Relaxed surfaces of Cu2HgSnTe4 (I-4)

Miller indices refer to the conventional cell with roughly a = 6.2 Å, c = 12.3 Å. A slab's termination, or an adsorbate's site, needn't be the most stable one. Unless it was free, the lattice is the bulk crystal's, which may come from another functional.

A (112) slab (6 Cu, 3 Hg, 3 Sn and 12 Te atoms), relaxed in r2SCAN+rVV10 with the first 8 atoms held:
24
Lattice="7.5902 0 0 0 8.7535 0 0 0 22.4636" pbc="T T F"
Te 5.162 4.212 10.734
Te 1.367 6.715 10.716
Te 4.989 0.165 10.98
Te 1.176 2.038 10.985
Cu 2.543 0 11.748
Cu 6.338 2.188 11.748
Sn 2.543 4.377 11.748
Hg 6.338 6.565 11.748
Te 3.915 2.315 7.112
Te 0.064 8.594 7.237
Te 3.675 6.429 7.264
Te 7.429 4.589 7.383
Hg 1.242 2.311 8.074
Cu 5.016 4.41 8.16
Cu 1.261 6.527 8.166
Sn 5.016 8.715 8.159
Te 6.514 2.189 14.322
Te 2.376 8.525 14.319
Te 2.469 4.487 14.62
Te 6.291 6.536 14.616
Hg 3.824 2.042 14.72
Cu 7.567 4.406 14.715
Cu 3.828 6.57 14.748
Sn 7.581 0.017 15.948

A (110) slab (6 Cu, 3 Hg, 3 Sn and 12 Te atoms), relaxed in r2SCAN+rVV10 with the first 8 atoms held:
24
Lattice="7.5902 0 0 -2.5428 7.1517 0 0 0 25.5372" pbc="T T F"
Te 2.601 6.384 11.517
Cu 0 0 11.682
Sn 2.524 3.576 11.682
Te -0.096 2.562 11.847
Te -1.367 6.12 13.72
Hg 3.795 0 13.87
Cu -1.271 3.576 13.87
Te 3.89 2.813 14.02
Te -0.034 2.664 7.011
Sn 5.021 6.946 7.169
Te 2.279 6.213 7.393
Cu 2.044 3.756 7.916
Te 3.718 2.529 9.371
Hg -1.154 3.559 9.383
Cu 1.195 7.117 9.509
Te -1.237 6.382 9.645
Te 0.128 2.826 15.868
Sn -0.002 0.025 16.058
Cu 2.613 3.476 16.195
Te 2.454 6.077 16.2
Cu 3.477 0.302 17.594
Hg 5.802 3.683 17.711
Te -1.221 6.4 18.348
Te 3.452 2.627 18.437

A (101) slab (6 Cu, 3 Hg, 3 Sn and 12 Te atoms), relaxed in r2SCAN+rVV10 with the first 11 atoms held:
24
Lattice="6.1896 0 0 -3.0948 6.9306 0 0 0 30.4045" pbc="T T F"
Te 1.537 6.15 12.188
Cu 3.095 4.167 12.678
Te 1.77 2.079 13.377
Cu 3.095 0.01 14.063
Te -1.537 4.967 14.558
Sn 0 2.785 15.447
Te 4.419 0.706 16.128
Hg 3.095 5.559 16.832
Te 1.537 3.386 17.726
Cu 3.095 1.403 18.217
Te -1.324 6.246 18.916
Te 1.247 4.77 7.501
Cu 3.049 6.216 8.235
Cu 2.689 3.302 8.88
Te 1.661 0.875 8.97
Sn 0.014 5.565 9.894
Te 4.442 3.484 10.612
Hg 0.042 1.341 11.291
Cu 0.078 4.237 19.673
Te 4.734 2.199 20.027
Sn 3.081 6.894 21.013
Hg 2.673 2.535 21.83
Te 1.284 4.939 21.792
Te 1.373 0.603 23.254

A (102) slab (10 Cu, 5 Hg, 5 Sn and 20 Te atoms), relaxed in r2SCAN+rVV10 with the first 8 atoms held:
40
Lattice="6.1896 0 0 0 17.5234 0 0 0 23.3573" pbc="T T F"
Te 1.558 0.166 11.521
Cu 3.095 2.195 11.675
Te 1.77 4.374 11.678
Cu 3.095 6.575 11.675
Hg 3.095 10.956 11.675
Te 1.324 13.15 11.664
Sn 3.095 15.337 11.675
Te 1.537 8.612 11.837
Sn 3.38 2.106 7.006
Te 1.624 4.415 7.01
Te 1.583 8.721 7.23
Te 1.442 12.935 7.217
Te 1.219 0.22 7.274
Hg 2.502 15.371 7.783
Cu 2.657 6.525 7.853
Cu 2.64 10.878 7.952
Hg 0.134 4.218 9.314
Te 4.684 11.163 9.361
Cu 0.127 13.182 9.366
Cu 6.17 0.034 9.511
Te 4.496 6.495 9.534
Sn 6.174 8.748 9.469
Te 4.856 15.324 9.457
Te 4.586 2.037 9.641
Te 4.69 6.792 13.71
Te 4.52 2.06 13.798
Sn 6.135 4.359 13.826
Cu 0.001 13.082 13.846
Cu 0.051 8.87 13.9
Te 4.795 10.967 13.879
Te 4.682 15.173 14.006
Hg 0.301 17.442 14.1
Cu 2.667 2.244 15.46
Hg 2.576 6.708 15.528
Cu 2.659 15.32 15.497
Te 1.414 13.21 15.958
Te 1.255 9.022 16.144
Te 1.385 4.265 16.207
Te 1.916 0.02 16.304
Sn 3.269 11.083 16.35

A (123) slab (10 Cu, 5 Hg, 5 Sn and 20 Te atoms), relaxed in r2SCAN+rVV10 with the first 15 atoms held:
40
Lattice="7.5902 0 0 -2.5237 13.6084 0 0 0 25.6657" pbc="T T F"
Te -0.077 6.528 10.95
Cu 2.543 1.879 11.165
Te 3.719 4.117 11.625
Cu 3.814 13.376 11.74
Te 0.096 1.922 11.949
Sn 0.019 11.265 12.315
Te 3.909 0.113 12.436
Hg 3.814 9.153 12.89
Te 4.99 11.69 13.25
Cu 0.019 7.042 13.465
Te 1.195 9.279 13.925
Cu 3.814 4.93 14.04
Te 5.163 7.084 14.25
Sn 0.019 2.819 14.615
Te 1.385 5.276 14.736
Sn 5.061 0.926 7.12
Te 2.653 5.448 7.3
Cu 1.205 3.504 7.742
Te 6.296 3.451 7.704
Te 2.585 1.57 8.599
Hg -1.315 12.866 8.847
Te 3.571 12.785 9.246
Cu 2.499 10.556 9.446
Te 0.012 10.488 9.558
Sn 2.517 6.05 9.93
Cu -1.295 8.42 9.96
Te 3.834 8.563 10.095
Hg 6.31 3.922 10.433
Hg 3.565 0.193 15.274
Te 4.919 3.012 15.353
Cu 5.06 12.254 15.771
Te 1.084 0.926 16.336
Cu 1.289 10.222 16.325
Sn 5.057 8.274 16.821
Te 2.71 12.285 16.773
Cu 5.451 4.671 17.027
Hg 0.929 6.461 17.177
Te -1.121 10.622 17.169
Te 2.5 8.594 17.913
Te 6.132 6.367 18.61

A (213) slab (10 Cu, 5 Hg, 5 Sn and 20 Te atoms), relaxed in r2SCAN+rVV10 with the first 14 atoms held:
40
Lattice="7.5902 0 0 2.5237 13.6084 0 0 0 25.4056" pbc="T T F"
Sn 5.066 7.506 10.79
Te 7.513 12.09 11.243
Hg 8.862 9.618 11.365
Te 1.176 0.287 11.74
Cu 5.066 11.729 11.94
Te 5.162 2.451 12.069
Cu 6.338 0.232 12.515
Te 1.367 4.871 12.709
Sn 2.543 2.344 13.09
Te 4.989 6.928 13.543
Hg 6.338 4.455 13.665
Te 8.767 8.733 14.04
Cu 2.543 6.567 14.24
Te 5.162 10.897 14.369
Te 6.359 11.082 6.85
Te 2.668 12.907 7.471
Te 3.983 1.745 8.098
Cu 7.064 9.281 8.304
Cu 4.276 11.169 8.25
Sn 7.682 12.874 8.525
Te 7.508 3.731 8.923
Hg 1.328 1.371 9.012
Te 3.798 5.593 9.232
Cu 5.11 3.414 9.68
Te 7.726 7.523 9.848
Cu 1.473 5.248 10.183
Te 3.898 10.047 10.431
Cu 6.352 8.633 14.921
Te 8.989 13.343 15.024
Sn 2.534 10.788 15.438
Hg 6.271 13.1 15.494
Te 2.498 1.892 15.943
Cu 7.609 1.708 16.012
Te 6.328 3.791 16.423
Cu 3.869 3.879 16.579
Te 2.46 5.891 16.723
Te 6.616 8.263 17.435
Hg 3.911 8.087 17.624
Te 2.502 10.422 18.111
Sn 7.583 5.698 18.265

A (114) slab (10 Cu, 5 Hg, 5 Sn and 20 Te atoms), relaxed in r2SCAN+rVV10 with the first 16 atoms held:
40
Lattice="8.7535 0 0 4.3767 10.7275 0 0 0 25.8567" pbc="T T F"
Sn 4.377 7.17 11.035
Cu 8.753 7.17 11.035
Te 4.542 9.977 10.953
Te 8.588 9.732 11.126
Te 6.415 2.833 12.2
Cu 2.188 0.02 12.3
Hg 6.565 0.02 12.3
Te 2.339 2.564 12.391
Te 8.918 6.406 13.483
Cu 4.377 3.598 13.565
Sn 8.753 3.598 13.565
Te 4.212 6.161 13.657
Te 6.415 9.99 14.73
Hg 6.565 7.176 14.83
Cu 10.942 7.176 14.83
Te 11.092 9.72 14.921
Te 11.064 9.978 6.992
Te 6.473 10.26 7.053
Hg 6.628 7.866 8.131
Te 8.487 2.621 8.217
Cu 10.969 7.947 8.246
Te 4.506 2.847 8.422
Sn 4.503 0.103 8.491
Cu 8.679 0.068 8.485
Hg 1.976 3.042 9.611
Cu 6.623 3.326 9.728
Te 10.823 6.148 9.825
Te 6.734 5.935 9.956
Te 4.464 2.826 16.037
Sn 8.701 10.723 16.124
Te 8.636 2.482 16.194
Cu 4.426 10.535 16.198
Cu 6.62 3.786 16.786
Hg 2.072 4.036 16.888
Te 10.866 6.724 17.379
Te 6.62 6.152 17.503
Cu 8.601 7.615 18
Te 5.059 9.963 18.605
Te 7.909 9.878 18.755
Sn 4.461 7.132 19.157

A (211) slab (8 Cu, 4 Hg, 4 Sn and 16 Te atoms), relaxed in r2SCAN+rVV10 with the first 12 atoms held:
32
Lattice="7.5902 0 0 0.019 11.586 0 0 0 24.9401" pbc="T T F"
Cu 6.338 5.795 10.517
Te 3.909 6.558 10.666
Cu 5.066 1.658 11.192
Te 2.62 2.306 11.635
Hg 3.814 9.106 11.868
Te 1.195 10.005 12.397
Sn 2.543 4.968 12.543
Te 7.513 5.969 12.773
Cu 1.271 0.831 13.219
Te 6.433 1.593 13.367
Cu 0.019 8.279 13.894
Te 5.163 8.928 14.337
Te 2.487 4.255 7.328
Sn 4.459 2.33 7.807
Te 1.239 11.449 7.813
Cu 3.619 11.541 8.393
Te 7.484 7.239 8.714
Cu 2.111 6.128 8.966
Hg 1.215 2.426 9.101
Te 6.251 3.393 9.717
Sn 0.175 9.769 9.787
Te 5.168 10.878 10.181
Hg 6.432 4.127 14.609
Te 3.682 5.11 15.111
Sn 5.133 0.045 15.233
Cu 3.29 7.625 15.325
Te 2.54 1.02 15.456
Cu 2.038 3.423 16.017
Te 1.044 7.999 16.279
Hg 0.934 10.637 16.647
Te 7.469 3.558 17.2
Te 6.551 0.903 17.629

A (116) slab (12 Cu, 6 Hg, 6 Sn and 24 Te atoms), relaxed in r2SCAN+rVV10 with the first 16 atoms held:
48
Lattice="8.7535 0 0 0 14.521 0 0 0 24.1621" pbc="T T F"
Cu 0 6.606 10.878
Sn 4.377 6.606 10.878
Cu 2.188 13.866 10.878
Hg 6.565 13.866 10.878
Te 6.415 2.133 11.27
Te 4.542 9.385 11.286
Te 2.339 1.835 11.411
Te 8.588 9.113 11.415
Sn 0 2.648 12.747
Cu 4.377 2.648 12.747
Hg 2.188 9.909 12.747
Cu 6.565 9.909 12.747
Te 2.038 12.696 13.139
Te 0.165 5.427 13.155
Te 4.212 5.156 13.284
Te 6.715 12.398 13.28
Te 8.543 2.87 7.163
Te 4.427 2.674 7.408
Te 2.334 10.179 7.39
Te 6.457 10.276 7.39
Sn 5.619 0.172 7.507
Cu 8.152 0.587 7.942
Hg 6.559 7.739 8.137
Cu 2.306 7.964 8.317
Hg 1.984 2.647 8.756
Cu 6.585 2.88 8.805
Sn 0.068 10.563 8.967
Cu 4.382 10.568 8.98
Te 2.092 5.854 9.46
Te 4.228 13.121 9.521
Te 0.181 13.33 9.489
Te 6.708 5.517 9.591
Sn 4.345 13.224 14.635
Cu 2.114 5.784 14.719
Hg 6.548 5.958 14.694
Cu 0.056 12.908 14.677
Te 8.702 1.036 15.057
Te 4.636 1.563 15.076
Te 2.227 8.336 15.084
Te 6.509 8.808 15.058
Cu 4.255 9.653 15.801
Hg 2.196 2.522 15.936
Cu 6.839 2.473 15.896
Sn 0.069 9.018 16.887
Te 0.743 11.91 16.914
Te 1.393 4.873 17.034
Te 3.589 11.751 16.973
Te 7.329 4.586 17.076

A (121) slab (8 Cu, 4 Hg, 4 Sn and 16 Te atoms), relaxed in r2SCAN+rVV10 with the first 13 atoms held:
32
Lattice="7.5902 0 0 -0.019 11.586 0 0 0 24.8383" pbc="T T F"
Te 4.97 5.738 10.807
Cu 2.524 4.964 10.944
Te 3.871 10.114 11.369
Hg 1.252 9.102 11.62
Te 2.62 2.53 11.759
Sn 0 1.653 12.295
Te 1.157 6.44 12.543
Cu 6.319 5.791 12.97
Te 7.494 10.702 13.509
Cu 5.047 9.928 13.646
Te 6.414 3.492 14.071
Hg 3.795 2.48 14.321
Te 5.143 7.494 14.461
Te 3.403 9.13 7.318
Te 2.656 0.271 7.919
Cu 1.731 7.567 8.304
Te 1.805 5.096 8.452
Cu 0.426 0.053 8.949
Te 7.519 9.155 9.075
Hg 6.998 4.382 9.392
Sn 4.913 8.304 9.581
Te 6.225 1.591 9.839
Cu 3.708 0.775 10.185
Sn 2.499 6.588 15.012
Te 3.617 11.438 15.219
Cu 1.136 10.749 15.832
Cu 0.465 2.958 15.885
Te 2.611 4.15 16.324
Hg 6.625 8.199 16.628
Sn 5.761 10.866 16.947
Te 1.704 8.452 16.967
Te 0.249 1.008 17.435
